Relaxed crystal structures

Ba5As3O (I4/mcm), relaxed in r2SCAN+rVV10:
{"group": "I4/mcm", "cell": {"a": 8.694, "c": 15.337}, "sites": [["Ba", "4c", 0, 0, 0], ["Ba", "16l", 0.1582, 0.6582, 0.1492], ["As", "4a", 0, 0, 0.25], ["As", "8h", 0.3678, 0.8678, 0], ["O", "4b", 0, 0.5, 0.25]]}

Na3Ba4SiO (I4/mcm), relaxed in r2SCAN+rVV10:
{"group": "I4/mcm", "cell": {"a": 8.345, "c": 20.361}, "sites": [["Na", "4c", 0, 0, 0], ["Ba", "16l", 0.1678, 0.6678, 0.173], ["Si", "4a", 0, 0, 0.25], ["Na", "8h", 0.3679, 0.8679, 0], ["O", "4b", 0, 0.5, 0.25]]}

Ba3Mg4Ru2 (I4/mcm), relaxed in r2SCAN+rVV10:
{"group": "I4/mcm", "cell": {"a": 8.196, "c": 16.322}, "sites": [["Ba", "4c", 0, 0, 0], ["Mg", "16l", 0.1902, 0.6902, 0.0899], ["Ba", "4a", 0, 0, 0.25], ["Ru", "8h", 0.398, 0.898, 0], ["Ba", "4b", 0, 0.5, 0.25]]}

Ba3Mg4Ag2 (I4/mcm), relaxed in r2SCAN+rVV10:
{"group": "I4/mcm", "cell": {"a": 8.515, "c": 16.712}, "sites": [["Ba", "4c", 0, 0, 0], ["Mg", "16l", 0.2066, 0.7066, 0.0991], ["Ba", "4a", 0, 0, 0.25], ["Ag", "8h", 0.3898, 0.8898, 0], ["Ba", "4b", 0, 0.5, 0.25]]}

Ba4CaHg2Si2 (I4/mcm), relaxed in r2SCAN+rVV10:
{"group": "I4/mcm", "cell": {"a": 8.157, "c": 18.65}, "sites": [["Ca", "4c", 0, 0, 0], ["Ba", "16l", 0.2008, 0.7008, 0.1285], ["Hg", "4a", 0, 0, 0.25], ["Si", "8h", 0.3972, 0.8972, 0], ["Hg", "4b", 0, 0.5, 0.25]]}

Ba4Mg3AsO (I4/mcm), relaxed in r2SCAN+rVV10:
{"group": "I4/mcm", "cell": {"a": 8.034, "c": 18.946}, "sites": [["Mg", "4c", 0, 0, 0], ["Ba", "16l", 0.1727, 0.6727, 0.1641], ["As", "4a", 0, 0, 0.25], ["Mg", "8h", 0.3708, 0.8708, 0], ["O", "4b", 0, 0.5, 0.25]]}

Ba4CaSiOTe2 (I4/mcm), relaxed in r2SCAN+rVV10:
{"group": "I4/mcm", "cell": {"a": 8.761, "c": 16.188}, "sites": [["Ca", "4c", 0, 0, 0], ["Ba", "16l", 0.1571, 0.6571, 0.1557], ["Si", "4a", 0, 0, 0.25], ["Te", "8h", 0.3434, 0.8434, 0], ["O", "4b", 0, 0.5, 0.25]]}

NaBa5As2O (I4/mcm), relaxed in r2SCAN+rVV10:
{"group": "I4/mcm", "cell": {"a": 9.362, "c": 15.458}, "sites": [["Ba", "4c", 0, 0, 0], ["Ba", "16l", 0.1329, 0.6329, 0.1325], ["Na", "4a", 0, 0, 0.25], ["As", "8h", 0.3378, 0.8378, 0], ["O", "4b", 0, 0.5, 0.25]]}

KNaBa4As2O (I4/mcm), relaxed in r2SCAN+rVV10:
{"group": "I4/mcm", "cell": {"a": 9.505, "c": 14.871}, "sites": [["K", "4c", 0, 0, 0], ["Ba", "16l", 0.1318, 0.6318, 0.1286], ["Na", "4a", 0, 0, 0.25], ["As", "8h", 0.341, 0.841, 0], ["O", "4b", 0, 0.5, 0.25]]}

Ba6Sb2O (I4/mcm), relaxed in r2SCAN:
{"group": "I4/mcm", "cell": {"a": 9.983, "c": 16.047}, "sites": [["Ba", "4c", 0, 0, 0], ["Ba", "16l", 0.1259, 0.6259, 0.136], ["Ba", "4a", 0, 0, 0.25], ["Sb", "8h", 0.3318, 0.8318, 0], ["O", "4b", 0, 0.5, 0.25]]}

Ba5AgSi2O (I4/mcm), relaxed in r2SCAN+rVV10:
{"group": "I4/mcm", "cell": {"a": 8.478, "c": 16.441}, "sites": [["Ba", "4c", 0, 0, 0], ["Ba", "16l", 0.1605, 0.6605, 0.1492], ["Ag", "4a", 0, 0, 0.25], ["Si", "8h", 0.3977, 0.8977, 0], ["O", "4b", 0, 0.5, 0.25]]}
